Relaxed structures from a DFT study of one CH4 molecule on free-standing pristine graphene

They can include metastable forms, forms that only their symmetry keeps from distorting, and reference structures, such as a clean host or a free molecule. Many lattices were held, and may come from another functional. Learned potentials proposed many of the starting structures, and made any amorphous part.

A sheet (73 C and 4 H atoms), relaxed in r2SCAN+rVV10:
77
Lattice="14.7365 0 0 -7.3683 12.7622 0 0 0 14" pbc="T T F"
C 1.231 0.707 4.794
C 3.687 0.707 4.802
C 6.143 0.707 4.807
C 8.599 0.707 4.808
C 11.056 0.707 4.805
C 13.512 0.707 4.797
C 0.003 1.416 4.798
C 2.459 1.416 4.801
C 4.915 1.416 4.806
C 7.371 1.416 4.809
C 9.827 1.416 4.807
C 12.283 1.416 4.802
C 0.003 2.834 4.804
C 2.459 2.834 4.805
C 4.915 2.834 4.808
C 7.371 2.834 4.808
C 9.828 2.834 4.807
C 12.284 2.834 4.805
C -1.225 3.543 4.806
C 1.231 3.543 4.806
C 3.687 3.543 4.808
C 6.143 3.543 4.808
C 8.599 3.543 4.808
C 11.055 3.543 4.807
C -1.225 4.961 4.807
C 1.231 4.961 4.808
C 3.687 4.961 4.808
C 6.143 4.961 4.807
C 8.599 4.961 4.806
C 11.056 4.961 4.807
C -2.453 5.67 4.807
C 0.003 5.67 4.808
C 2.459 5.67 4.809
C 4.915 5.67 4.808
C 7.371 5.67 4.806
C 9.827 5.67 4.806
C -2.453 7.088 4.806
C 0.003 7.088 4.809
C 2.459 7.088 4.809
C 4.915 7.088 4.806
C 7.371 7.088 4.802
C 9.828 7.088 4.803
C -3.681 7.797 4.803
C -1.225 7.797 4.807
C 1.231 7.797 4.809
C 3.687 7.797 4.807
C 6.143 7.797 4.801
C 8.599 7.797 4.798
C -3.681 9.215 4.8
C -1.225 9.215 4.807
C 1.231 9.215 4.809
C 3.687 9.215 4.806
C 6.144 9.215 4.795
C 8.599 9.215 4.79
C -4.909 9.924 4.793
C -2.453 9.924 4.804
C 0.003 9.924 4.809
C 2.459 9.924 4.808
C 4.915 9.924 4.8
C 7.371 9.924 4.785
C -4.909 11.342 4.79
C -2.453 11.342 4.804
C 0.003 11.342 4.809
C 2.459 11.342 4.808
C 4.915 11.342 4.798
C 7.372 11.342 4.78
C -6.137 12.051 4.784
C -3.681 12.051 4.799
C -1.225 12.051 4.807
C 1.231 12.051 4.809
C 3.687 12.051 4.804
C 6.144 12.051 4.79
H 8.596 10.607 7.685
H 6.822 10.69 7.801
H -6.949 12.186 7.822
C 7.758 11.141 8.134
H 7.827 11.082 9.22
